Relaxed structures from a DFT study of the reaction Ga(CH3)3(g) → Ga(CH3)2* + CH3* (dissociative adsorption; Ga(CH3)2 goes to the N atom and CH3 to the Ga atom) at two bonded surface atoms (bare Ga and bare N) on clean GaN(11-20)

They can include metastable forms and reference structures, such as a clean host or a free molecule. Learned potentials proposed many of the starting structures, and made any amorphous part.

A slab (C3Ga41H25N40), relaxed in r2SCAN+rVV10 with the first 32 atoms held:
109
Lattice="11.0051 0 0 0 10.3482 0 0 0 25" pbc="T T F"
H 3.844 2.071 6
H 9.347 2.071 6
H 1.658 4.658 6
H 7.161 4.658 6
H 3.844 7.245 6
H 9.347 7.245 6
H 1.658 9.832 6
H 7.161 9.832 6
H 1.394 2.281 6.458
H 6.897 2.281 6.458
H 4.109 4.868 6.458
H 9.611 4.868 6.458
H 1.394 7.455 6.458
H 6.897 7.455 6.458
H 4.109 10.042 6.458
H 9.611 10.042 6.458
Ga 0.917 0 7.284
Ga 6.42 0 7.284
N 0.917 1.949 7.284
N 6.42 1.949 7.284
Ga 4.585 2.587 7.284
Ga 10.088 2.587 7.284
N 4.585 4.536 7.284
N 10.088 4.536 7.284
Ga 0.917 5.174 7.284
Ga 6.42 5.174 7.284
N 0.917 7.123 7.284
N 6.42 7.123 7.284
Ga 4.585 7.761 7.284
Ga 10.088 7.761 7.284
N 4.585 9.71 7.284
N 10.088 9.71 7.284
Ga 3.647 0.036 8.87
Ga 9.149 0.028 8.868
N 3.693 1.981 8.903
N 9.187 1.973 8.886
Ga 1.86 2.612 8.873
Ga 7.353 2.611 8.87
N 1.815 4.56 8.896
N 7.318 4.559 8.886
Ga 3.646 5.194 8.875
Ga 9.15 5.201 8.866
N 3.687 7.141 8.891
N 9.188 7.146 8.889
Ga 1.857 7.788 8.869
Ga 7.359 7.79 8.868
N 1.818 9.734 8.89
N 7.318 9.733 8.889
N 6.429 1.975 10.445
Ga 6.401 5.206 10.441
Ga 0.907 0.032 10.458
Ga 6.401 0.029 10.454
N 0.935 1.982 10.459
Ga 4.593 2.604 10.509
Ga 10.099 2.614 10.453
N 4.566 4.564 10.478
N 10.073 4.566 10.45
Ga 0.905 5.201 10.467
N 0.938 7.153 10.458
N 6.432 7.155 10.454
Ga 4.593 7.794 10.455
Ga 10.105 7.791 10.452
N 4.562 9.742 10.458
N 10.075 9.741 10.452
N 9.156 1.97 12.048
N 7.333 4.545 12.036
Ga 3.652 0.041 12.103
Ga 9.15 0.028 12.087
N 3.676 1.984 12.107
Ga 1.855 2.601 12.108
Ga 7.32 2.596 12.094
N 1.823 4.555 12.092
Ga 3.637 5.184 12.086
Ga 9.153 5.193 12.082
N 3.667 7.131 12.071
N 9.17 7.139 12.057
Ga 1.848 7.787 12.101
Ga 7.359 7.787 12.088
N 1.833 9.732 12.074
N 7.338 9.725 12.056
Ga 0.721 0.15 13.437
Ga 6.268 0.169 13.439
Ga 10.235 2.736 13.425
Ga 6.287 5.306 13.401
Ga 4.789 7.911 13.411
Ga 10.261 7.915 13.428
Ga 0.718 5.321 13.473
N 0.898 1.962 13.646
N 6.426 1.977 13.625
N 10.046 4.548 13.64
N 0.921 7.142 13.646
N 6.445 7.113 13.645
N 4.603 9.709 13.626
N 10.058 9.723 13.645
N 4.592 4.547 13.663
Ga 4.62 2.548 13.759
H 1.537 4.079 15.193
H 4.056 0.979 15.543
C 3.774 2.036 15.507
H 2.687 2.089 15.514
Ga 3.987 4.675 15.489
H 1.696 5.813 15.732
C 2.07 4.792 15.841
H 4.177 2.464 16.434
H 6.319 4.353 16.436
H 5.831 6.045 16.585
C 5.486 5.013 16.693
H 1.842 4.466 16.859
H 5.228 4.846 17.739

A slab (C3Ga41H25N40), relaxed in r2SCAN+rVV10 with the first 32 atoms held:
109
Lattice="11.0051 0 0 0 10.3482 0 0 0 25" pbc="T T F"
H 3.844 2.071 6
H 9.347 2.071 6
H 1.658 4.658 6
H 7.161 4.658 6
H 3.844 7.245 6
H 9.347 7.245 6
H 1.658 9.832 6
H 7.161 9.832 6
H 1.394 2.281 6.458
H 6.897 2.281 6.458
H 4.109 4.868 6.458
H 9.611 4.868 6.458
H 1.394 7.455 6.458
H 6.897 7.455 6.458
H 4.109 10.042 6.458
H 9.611 10.042 6.458
Ga 0.917 0 7.284
Ga 6.42 0 7.284
N 0.917 1.949 7.284
N 6.42 1.949 7.284
Ga 4.585 2.587 7.284
Ga 10.088 2.587 7.284
N 4.585 4.536 7.284
N 10.088 4.536 7.284
Ga 0.917 5.174 7.284
Ga 6.42 5.174 7.284
N 0.917 7.123 7.284
N 6.42 7.123 7.284
Ga 4.585 7.761 7.284
Ga 10.088 7.761 7.284
N 4.585 9.71 7.284
N 10.088 9.71 7.284
Ga 3.647 0.036 8.87
Ga 9.149 0.028 8.868
N 3.693 1.981 8.903
N 9.187 1.973 8.886
Ga 1.86 2.612 8.873
Ga 7.353 2.611 8.87
N 1.815 4.56 8.896
N 7.318 4.559 8.886
Ga 3.646 5.194 8.875
Ga 9.15 5.201 8.866
N 3.687 7.141 8.891
N 9.188 7.146 8.889
Ga 1.857 7.788 8.869
Ga 7.359 7.79 8.867
N 1.818 9.734 8.89
N 7.319 9.733 8.889
N 6.429 1.975 10.445
Ga 6.401 5.207 10.441
Ga 0.907 0.032 10.458
Ga 6.401 0.029 10.454
N 0.935 1.982 10.46
Ga 4.593 2.604 10.51
Ga 10.099 2.614 10.453
N 4.566 4.564 10.479
N 10.073 4.566 10.45
Ga 0.905 5.201 10.467
N 0.938 7.153 10.458
N 6.432 7.155 10.453
Ga 4.593 7.794 10.455
Ga 10.105 7.791 10.452
N 4.562 9.742 10.458
N 10.075 9.741 10.452
N 9.156 1.97 12.048
N 7.332 4.545 12.036
Ga 3.652 0.041 12.102
Ga 9.15 0.028 12.087
N 3.677 1.984 12.108
Ga 1.855 2.601 12.108
Ga 7.32 2.597 12.093
N 1.824 4.555 12.092
Ga 3.638 5.184 12.087
Ga 9.152 5.194 12.081
N 3.668 7.131 12.072
N 9.171 7.139 12.056
Ga 1.848 7.787 12.102
Ga 7.36 7.787 12.088
N 1.833 9.732 12.074
N 7.338 9.725 12.056
Ga 0.721 0.15 13.437
Ga 6.269 0.17 13.438
Ga 10.235 2.736 13.424
Ga 6.286 5.306 13.401
Ga 4.789 7.913 13.411
Ga 10.261 7.915 13.427
Ga 0.718 5.32 13.473
N 0.897 1.962 13.646
N 6.427 1.978 13.625
N 10.046 4.548 13.638
N 0.921 7.141 13.646
N 6.445 7.113 13.644
N 4.603 9.71 13.626
N 10.058 9.722 13.644
N 4.592 4.547 13.667
Ga 4.62 2.546 13.761
H 1.537 4.057 15.168
C 3.779 2.038 15.51
H 2.69 2.062 15.501
Ga 3.975 4.685 15.489
H 4.089 0.991 15.578
H 1.668 5.793 15.717
C 2.053 4.776 15.824
H 4.154 2.498 16.433
H 6.261 4.33 16.525
H 5.857 6.05 16.521
C 5.457 5.049 16.705
H 1.82 4.443 16.838
H 5.166 4.982 17.753
